Relaxed surfaces of CoFe3Y2Ge4 (P-4m2)

Miller indices refer to the conventional cell with roughly a = 4.0 Å, c = 10.4 Å. A slab's termination, or an adsorbate's site, needn't be the most stable one. Unless it was free, the lattice is the bulk crystal's, which may come from another functional.

A (001) slab (2 Co, 6 Fe, 8 Ge and 4 Y atoms, net moment 18.6 μB), relaxed in r2SCAN with the first 10 atoms held:
20
Lattice="3.9284 0 0 0 3.9284 0 0 0 35.5139" pbc="T T F"
Ge 1.964 0 12.947
Fe 0 0 14.419
Fe 1.964 1.964 14.419
Ge 0 1.964 15.891
Y 1.964 0 17.129
Ge 0 1.964 18.385
Co 0 0 19.787
Fe 1.964 1.964 19.787
Ge 1.964 0 21.188
Y 0 1.964 22.445
Ge 0 1.964 7.789
Co 0 0 9.125
Fe 1.964 1.964 9.066
Ge 1.964 0 10.447
Y 0 1.964 11.717
Ge 1.964 0 23.684
Fe 0 0 25.167
Fe 1.964 1.964 25.171
Ge 0 1.964 26.81
Y 1.964 0 27.523

A (001) slab (2 Co, 6 Fe, 8 Ge and 4 Y atoms, net moment 18.4 μB), relaxed in r2SCAN with the first 10 atoms held:
20
Lattice="3.9284 0 0 0 3.9284 0 0 0 35.5329" pbc="T T F"
Y 0 1.964 12.966
Ge 1.964 0 14.204
Fe 0 0 15.676
Fe 1.964 1.964 15.676
Ge 0 1.964 17.148
Y 1.964 0 18.385
Ge 0 1.964 19.642
Co 0 0 21.043
Fe 1.964 1.964 21.043
Ge 1.964 0 22.445
Y 1.964 0 8.032
Ge 0 1.964 8.731
Co 0 0 10.289
Fe 1.964 1.964 10.31
Ge 1.964 0 11.704
Y 0 1.964 23.685
Ge 1.964 0 24.955
Fe 0 0 26.367
Fe 1.964 1.964 26.368
Ge 0 1.964 27.736

A (103) slab (5 Co, 15 Fe, 20 Ge and 10 Y atoms, net moment 47.6 μB), relaxed in r2SCAN with the first 14 atoms held:
50
Lattice="3.9284 0 0 0 15.9418 0 0 0 27.2045" pbc="T T F"
Co 0 7.229 11.618
Fe 1.964 15.2 11.618
Fe 1.964 5.777 12.941
Fe 0 13.748 12.941
Ge 1.964 3.381 13.228
Ge 0 11.305 13.175
Y 0 1.083 13.621
Y 1.964 9.019 13.583
Ge 0 6.721 13.977
Ge 1.964 14.739 14.029
Co 0 4.325 14.264
Fe 1.964 12.296 14.264
Fe 1.964 2.873 15.586
Fe 0 10.844 15.586
Ge 1.964 8.912 7.683
Ge 0 0.95 7.79
Fe 0 3.294 8.11
Fe 1.964 11.214 8.166
Y 1.964 14.824 8.344
Y 0 6.894 8.366
Ge 0 12.565 8.485
Ge 1.964 4.626 8.569
Fe 1.964 2.062 9.023
Co 0 10.043 8.964
Fe 1.964 8.793 10.162
Fe 0 0.739 10.286
Ge 0 14.197 10.517
Ge 1.964 6.34 10.572
Y 0 4.017 10.99
Y 1.964 11.942 10.959
Ge 0 9.595 11.346
Ge 1.964 1.691 11.423
Ge 1.964 0.491 15.847
Ge 0 8.411 15.783
Y 1.964 6.111 16.223
Y 0 14.122 16.246
Ge 0 3.803 16.64
Ge 1.964 11.871 16.704
Fe 1.964 9.391 16.9
Co 0 1.332 16.962
Fe 1.964 0.1 18.248
Fe 0 8.061 18.189
Ge 0 5.5 18.666
Y 1.964 3.238 18.814
Ge 1.964 13.509 18.799
Y 0 11.283 18.876
Co 0 14.844 18.915
Fe 1.964 6.828 19.106
Ge 0 1.18 19.383
Ge 1.964 9.177 19.397

A (104) slab (5 Co, 15 Fe, 20 Ge and 10 Y atoms, net moment 46 μB), relaxed in r2SCAN with the first 15 atoms held:
50
Lattice="3.9284 0 0 0 19.0307 0 0 0 26.5366" pbc="T T F"
Fe 1.964 1.406 12.131
Ge 1.964 8.509 12.082
Fe 1.964 10.921 12.131
Ge 1.964 3.858 12.238
Y 0 6.178 12.152
Ge 0 16.363 13.132
Co 0 9.3 13.239
Y 1.964 14.043 13.218
Fe 0 18.815 13.239
Ge 0 11.712 13.288
Ge 1.964 5.265 14.298
Fe 1.964 7.678 14.347
Fe 1.964 17.193 14.347
Y 0 2.935 14.368
Ge 1.964 0.615 14.455
Ge 1.964 14.792 7.448
Y 0 12.823 7.965
Fe 1.964 17.01 8.196
Ge 0 3.639 8.537
Ge 0 18.286 8.678
Y 1.964 1.509 8.844
Co 0 15.725 8.818
Fe 0 5.907 9.211
Ge 1.964 11.651 9.746
Ge 1.964 7.177 9.826
Fe 1.964 4.558 9.912
Fe 1.964 14.186 9.896
Y 0 9.463 10.087
Ge 0 0.584 10.91
Fe 0 3.081 10.987
Co 0 12.499 11.007
Y 1.964 17.305 11.041
Ge 0 14.919 11.092
Y 1.964 10.754 15.433
Ge 0 13.17 15.371
Co 0 5.888 15.525
Ge 0 8.396 15.522
Fe 0 15.679 15.477
Fe 1.964 14.244 16.33
Y 0 18.742 16.538
Fe 1.964 4.504 16.612
Ge 1.964 1.926 16.771
Ge 1.964 16.583 16.8
Co 0 3.216 17.105
Y 1.964 7.487 17.586
Fe 0 12.214 17.562
Ge 0 9.706 17.786
Ge 0 5.392 17.904
Fe 1.964 10.907 18.385
Ge 1.964 13.269 18.477

A (102) slab (4 Co, 12 Fe, 16 Ge and 8 Y atoms, net moment 37.3 μB), relaxed in r2SCAN with the first 13 atoms held:
40
Lattice="3.9284 0 0 0 13.3033 0 0 0 27.9805" pbc="T T F"
Fe 0 2.011 12.405
Y 0 5.358 12.42
Co 0 8.663 12.405
Ge 0 12.967 13.121
Ge 1.964 3.199 13.275
Fe 1.964 0.851 13.99
Fe 1.964 7.503 13.99
Y 1.964 10.808 13.975
Ge 1.964 5.212 14.748
Ge 0 8.634 14.818
Y 0 3.038 15.591
Co 0 6.343 15.575
Fe 0 12.995 15.575
Ge 1.964 9.495 8.207
Fe 1.964 11.845 8.216
Ge 0 13.161 8.42
Y 0 7.69 9.291
Co 0 10.8 9.262
Fe 0 4.204 9.725
Ge 0 1.865 9.877
Ge 1.964 5.535 9.941
Fe 1.964 9.898 10.653
Y 1.964 13.108 10.81
Fe 1.964 3.107 10.866
Ge 1.964 7.587 11.57
Ge 0 10.907 11.678
Ge 0 10.666 16.273
Ge 1.964 0.9 16.487
Y 1.964 8.593 17.142
Fe 1.964 5.202 17.17
Fe 1.964 11.823 17.19
Ge 0 6.543 17.903
Ge 1.964 2.928 18.309
Co 0 4.244 18.258
Y 0 0.746 18.735
Fe 0 10.773 18.726
Ge 1.964 12.104 19.689
Ge 0 8.319 19.791
Fe 1.964 9.739 19.839
Y 1.964 6.056 19.943
